Relaxed surfaces of TbCuS2 (P21/c)

Miller indices refer to the conventional cell with roughly a = 6.4 Å, b = 7.0 Å, c = 6.7 Å, beta = 98.2°. A slab's termination, or an adsorbate's site, needn't be the most stable one. Unless it was free, the lattice is the bulk crystal's, which may come from another functional.

A (102) slab (16 Cu, 32 S and 16 Tb atoms), relaxed in r2SCAN+rVV10:
64
Lattice="6.9841 0 0 0 15.0834 0 0 0 25.4983" pbc="T T F"
S 5.191 0.372 8.143
S 4.274 4.219 8.099
S 5.285 7.914 8.143
S 6.202 11.761 8.099
Tb 6.519 2.665 8.433
Tb 3.957 10.206 8.433
S 1.83 1.242 8.5
Cu 5.884 5.78 8.491
S 1.662 8.784 8.5
Cu 4.592 13.322 8.491
S 0.896 4.981 9
S 2.597 12.523 9
Tb 3.131 6.588 9.205
Tb 0.361 14.129 9.205
Cu 2.437 3.302 9.266
Cu 1.055 10.844 9.266
Cu 4.551 3.988 10.44
Cu 5.926 11.53 10.44
Tb 3.749 0.821 10.516
Tb 6.727 8.363 10.516
S 6.102 2.347 11.017
S 4.374 9.888 11.017
S 5.109 6.143 11.16
S 5.367 13.685 11.16
S 1.895 7.008 11.578
S 1.597 14.55 11.578
S 2.705 3.144 11.711
S 0.787 10.686 11.711
Tb 0.397 4.703 11.878
Tb 3.095 12.244 11.878
Cu 1.085 1.605 12.133
Cu 2.407 9.146 12.133
Cu 5.899 2.099 13.365
Cu 4.577 9.641 13.365
Tb 3.889 6.543 13.62
Tb 6.587 14.084 13.62
S 4.279 0.56 13.788
S 6.197 8.101 13.788
S 5.387 4.237 13.921
S 5.089 11.779 13.921
S 1.617 5.103 14.339
S 1.875 12.644 14.339
S 0.882 1.357 14.481
S 2.61 8.899 14.481
Tb 3.235 2.883 14.982
Tb 0.257 10.425 14.982
Cu 1.059 7.257 15.058
Cu 2.434 14.799 15.058
Cu 4.547 0.401 16.232
Cu 5.929 7.943 16.232
Tb 6.623 4.658 16.294
Tb 3.853 12.199 16.294
S 4.388 6.264 16.498
S 6.089 13.806 16.498
S 5.154 2.462 16.998
Cu 2.392 5.465 17.007
S 5.322 10.004 16.998
Cu 1.1 13.007 17.007
Tb 0.465 1.039 17.065
Tb 3.027 8.581 17.065
S 1.793 3.332 17.356
S 0.782 7.026 17.399
S 1.699 10.874 17.356
S 2.71 14.568 17.399

A (11-1) slab (12 Cu, 24 S and 12 Tb atoms), relaxed in r2SCAN+rVV10 with the first 16 atoms held:
48
Lattice="8.6075 0 0 -4.0292 8.527 0 0 0 26.7973" pbc="T T F"
S 4.664 3.139 11.697
Cu 5.748 5.298 11.923
Cu 4.599 0.885 12.137
S -0.578 1.841 12.177
S 2.375 0.173 12.606
Tb 1.885 2.939 12.764
S 2.318 5.663 12.808
Tb 4.174 7.764 13.158
Tb -0.145 6.59 13.639
S 5.741 0.164 13.989
Tb 6.173 2.888 14.033
S 5.684 5.655 14.192
S 0.029 3.986 14.62
Cu 3.459 4.942 14.66
Cu 2.31 0.529 14.874
S 3.395 2.689 15.1
S 0.441 5.67 7.577
S 4.118 4.65 8.095
S 6.943 2.692 8.578
Cu 0.259 3.776 8.649
Cu 0.432 7.61 8.557
S -1.665 8.522 8.564
Tb -2.093 5.693 8.752
Tb 4.255 2.192 9.194
Tb -0.013 0.899 9.76
Tb 2.265 5.68 9.825
S 1.781 2.976 10.034
S 1.668 8.461 10.173
S 4.654 6.836 10.609
Cu -0.862 7.795 10.673
Cu 6.878 3.311 10.806
S -0.682 5.48 11.107
S 0.133 0.347 15.69
Cu 1.181 2.516 15.992
Cu 4.891 6.559 16.124
S -0.624 7.518 16.189
S 2.361 5.893 16.624
S 6.277 2.852 16.763
Tb 5.793 0.147 16.972
Tb -0.537 4.928 17.038
Tb 3.803 3.635 17.604
Tb 1.544 0.134 18.046
Cu -0.808 2.051 18.148
S 1.115 3.135 18.22
S 5.694 5.832 18.234
Cu 3.597 6.744 18.24
S 3.94 1.178 18.703
S 7.617 0.158 19.22

A (011) slab (12 Cu, 24 S and 12 Tb atoms), relaxed in r2SCAN+rVV10:
48
Lattice="6.3378 0 0 -0.8656 9.6396 0 0 0 28.8131" pbc="T T F"
S 0.125 9.588 7.845
S 3.962 1.668 8.017
S 2.767 6.44 8.185
Cu 6.149 1.772 8.288
Tb 4.477 4.313 8.587
Cu 0.961 7.762 8.792
Tb 4.182 8.713 8.951
S 0.711 3.65 9.062
Tb 2.167 1.371 10.104
S 5.626 6.663 10.09
Tb 1.786 5.711 10.765
S 3.647 3.61 10.929
S 2.21 8.509 10.895
Cu 5.922 3.128 10.987
S 5.966 0.697 11.208
Cu 0.002 8.456 11.544
Cu 5.435 6.308 12.439
S 0.337 4.403 12.821
Cu 0.485 1.981 13.011
S 2.684 1.391 13.077
S 3.233 6.191 13.065
Tb 3.679 8.979 13.235
Tb 4.139 3.654 13.724
S -0.108 8.063 13.905
S 5.581 1.576 14.908
Tb 1.333 5.986 15.089
Tb 1.793 0.66 15.578
S 2.239 3.448 15.748
S 2.788 8.249 15.736
Cu 4.987 7.658 15.802
S 5.135 5.236 15.992
Cu 0.037 3.332 16.374
Cu 5.47 1.183 17.269
S -0.494 8.942 17.605
Cu -0.449 6.512 17.826
S 3.262 1.13 17.918
S 1.825 6.03 17.884
Tb 3.686 3.928 18.049
S -0.153 2.977 18.723
Tb 3.305 8.269 18.709
S 4.761 5.99 19.751
Tb 1.29 0.926 19.863
Cu 4.512 1.878 20.021
Tb 0.995 5.327 20.227
Cu -0.677 7.868 20.525
S 2.705 3.2 20.628
S 1.51 7.972 20.796
S 5.347 0.051 20.968

A (110) slab (12 Cu, 24 S and 12 Tb atoms), relaxed in r2SCAN+rVV10:
48
Lattice="6.7003 0 0 0.8188 9.3954 0 0 0 29.1936" pbc="T T F"
S 5.636 7.57 7.626
Tb 5.606 0.963 8.521
S 3.701 2.94 8.799
S 2.202 9.196 8.896
Cu 0.707 7.531 8.951
Tb 5.377 5.178 9.052
S 0.374 3.114 9.197
Cu 4.066 8.007 9.154
Cu 3.01 1.093 10.11
S 0.536 6.154 10.705
S 3.801 6.413 10.795
S 5.099 0.226 10.95
Tb 2.304 4.049 10.961
Cu 6.365 2.147 11.158
Tb 1.9 8.405 11.575
S 1.845 1.612 12.113
S 4.898 3.582 12.363
Tb 5.617 6.23 12.956
Cu 0.329 3.043 13.374
Tb 4.424 1.063 13.495
S 1.553 4.961 13.622
S 3.688 8.137 13.662
S 7.038 8.395 13.896
Cu 3.663 4.038 14.251
Cu 3.037 6.345 14.942
S 6.363 1.988 15.297
S 3.012 2.246 15.532
S 5.148 5.422 15.571
Tb 2.277 9.32 15.699
Cu 6.371 7.34 15.82
Tb 1.083 4.153 16.237
S 1.803 6.801 16.83
S 4.855 8.771 17.08
Tb 4.8 1.978 17.619
Cu 7.036 8.236 18.036
S 0.782 0.761 18.243
Tb 4.397 6.334 18.233
S 2.899 3.97 18.399
S 6.164 4.229 18.488
Cu 3.69 9.29 19.084
Cu 2.634 2.376 20.04
S 6.326 7.27 19.997
Tb 1.323 5.205 20.142
Cu 5.994 2.852 20.243
S 4.498 1.187 20.297
S 3 7.443 20.395
Tb 0.275 0.024 20.673
S 1.065 2.813 21.567
